Relaxed structures from a DFT study of C at the Σ11 (113)[1-10] symmetric tilt grain boundary in bcc Mo

They can include metastable forms and reference structures, such as a clean host or a free molecule. Learned potentials proposed many of the starting structures, and made any amorphous part.

A slab (Mo167), relaxed in r2SCAN with the first 24 atoms held:
167
Lattice="6.6838 7.3892 0 -6.6838 7.3892 0 0 0 38.97" pbc="T T F"
Mo -5.569 8.437 18.043
Mo -1.113 8.437 18.043
Mo 3.343 8.437 18.043
Mo 1.115 3.625 18.766
Mo -1.113 11.015 18.766
Mo 3.343 11.015 18.766
Mo -3.341 6.361 18.899
Mo 1.115 6.361 18.899
Mo 5.571 6.361 18.899
Mo -1.113 4.411 20.211
Mo 3.343 4.411 20.211
Mo -5.569 7.197 20.186
Mo -1.113 7.198 20.186
Mo 3.343 7.197 20.186
Mo 1.115 11.8 20.211
Mo -1.113 1.77 20.385
Mo -3.341 9.159 20.385
Mo 1.115 9.159 20.385
Mo -3.341 6.44 21.475
Mo 1.115 6.44 21.475
Mo 5.571 6.44 21.475
Mo -3.341 3.724 21.682
Mo 1.115 3.724 21.682
Mo -1.113 11.114 21.682
Mo -3.343 7.727 6.513
Mo 1.113 7.727 6.513
Mo 5.569 7.727 6.513
Mo -1.116 2.901 6.933
Mo -3.344 10.29 6.933
Mo 1.112 10.29 6.933
Mo -1.115 5.6 7.366
Mo 3.341 5.6 7.366
Mo 1.113 12.989 7.366
Mo -5.57 8.326 7.699
Mo -1.114 8.326 7.699
Mo 3.342 8.326 7.699
Mo 1.114 3.62 8.157
Mo -1.114 11.009 8.157
Mo 3.342 11.009 8.157
Mo -3.342 6.35 8.604
Mo 1.114 6.35 8.604
Mo 5.57 6.35 8.604
Mo -1.113 1.691 9.157
Mo -3.341 9.08 9.157
Mo 1.115 9.08 9.157
Mo -1.112 4.372 9.605
Mo 3.344 4.372 9.605
Mo 1.116 11.761 9.605
Mo -5.569 7.043 10.102
Mo -1.113 7.043 10.102
Mo 3.343 7.043 10.102
Mo 1.115 2.324 10.552
Mo -1.113 9.713 10.552
Mo 3.343 9.713 10.552
Mo -3.341 4.999 11.035
Mo 1.115 4.998 11.035
Mo -1.113 12.388 11.035
Mo -3.342 7.679 11.515
Mo 1.114 7.679 11.515
Mo 5.57 7.679 11.515
Mo -1.113 2.984 12.008
Mo -3.341 10.373 12.008
Mo 1.115 10.373 12.008
Mo -1.114 5.663 12.465
Mo 3.342 5.663 12.465
Mo 1.114 13.052 12.465
Mo -5.569 8.359 12.944
Mo -1.113 8.359 12.944
Mo 3.343 8.359 12.944
Mo 1.114 3.649 13.4
Mo -1.113 11.039 13.4
Mo 3.342 11.039 13.4
Mo -3.341 6.343 13.88
Mo 1.115 6.343 13.88
Mo 5.571 6.343 13.88
Mo -1.113 1.651 14.368
Mo -3.341 9.04 14.368
Mo 1.115 9.04 14.368
Mo -1.114 4.321 14.841
Mo 3.342 4.321 14.841
Mo 1.114 11.711 14.841
Mo -5.569 6.999 15.293
Mo -1.113 6.999 15.293
Mo 3.343 6.999 15.293
Mo 1.115 2.323 15.811
Mo -1.113 9.712 15.811
Mo 3.343 9.712 15.811
Mo -3.342 4.942 16.244
Mo 1.114 4.942 16.244
Mo -1.114 12.331 16.243
Mo -3.341 7.696 16.695
Mo 1.114 7.696 16.695
Mo 5.57 7.696 16.694
Mo -1.114 2.978 17.334
Mo -3.342 10.367 17.334
Mo 1.114 10.367 17.334
Mo -1.113 5.627 17.642
Mo 3.343 5.626 17.642
Mo 1.115 13.015 17.642
Mo -5.566 8.529 22.311
Mo -1.112 8.525 22.317
Mo 3.343 8.529 22.311
Mo -1.113 5.73 22.767
Mo 3.342 5.727 22.77
Mo 1.114 13.116 22.77
Mo -1.112 3.089 23.097
Mo -3.34 10.476 23.094
Mo 1.114 10.476 23.094
Mo -3.34 7.81 23.675
Mo 1.115 7.811 23.675
Mo 5.571 7.813 23.671
Mo -3.341 5.067 24.163
Mo 1.116 5.067 24.163
Mo -1.113 12.455 24.16
Mo 1.118 2.425 24.591
Mo -1.112 9.813 24.597
Mo 3.342 9.814 24.591
Mo -5.567 7.111 25.096
Mo -1.112 7.106 25.107
Mo 3.343 7.111 25.096
Mo -1.113 4.421 25.559
Mo 3.343 4.421 25.57
Mo 1.115 11.811 25.57
Mo -1.112 1.753 26.009
Mo -3.343 9.145 26.015
Mo 1.12 9.145 26.015
Mo -3.334 6.451 26.496
Mo 1.11 6.451 26.496
Mo 5.572 6.452 26.482
Mo -3.332 3.762 26.977
Mo 1.109 3.762 26.977
Mo -1.112 11.146 26.98
Mo -5.565 8.458 27.454
Mo -1.113 8.464 27.47
Mo 3.341 8.459 27.454
Mo 3.343 5.78 27.938
Mo 1.117 13.169 27.938
Mo -1.112 5.788 27.968
Mo -1.112 3.11 28.402
Mo -3.332 10.493 28.403
Mo 1.108 10.493 28.403
Mo -3.341 7.828 28.875
Mo 1.12 7.827 28.876
Mo 5.572 7.824 28.865
Mo -1.112 12.535 29.325
Mo -3.347 5.152 29.371
Mo 1.122 5.152 29.371
Mo 1.125 2.462 29.816
Mo 3.335 9.851 29.817
Mo -1.112 9.822 29.886
Mo -5.586 7.112 30.352
Mo -1.113 7.114 30.36
Mo 3.36 7.112 30.352
Mo -1.113 4.386 30.822
Mo 3.354 4.404 30.802
Mo 1.105 11.793 30.802
Mo -3.393 9.072 31.197
Mo 1.167 9.072 31.196
Mo -1.112 1.74 31.264
Mo 5.57 6.342 31.606
Mo -3.339 6.412 31.585
Mo 1.115 6.413 31.586
Mo 1.115 3.674 32.034
Mo 3.342 11.063 32.035
Mo -1.113 11.197 32.002
Mo -5.583 8.521 32.45
Mo 3.358 8.521 32.45
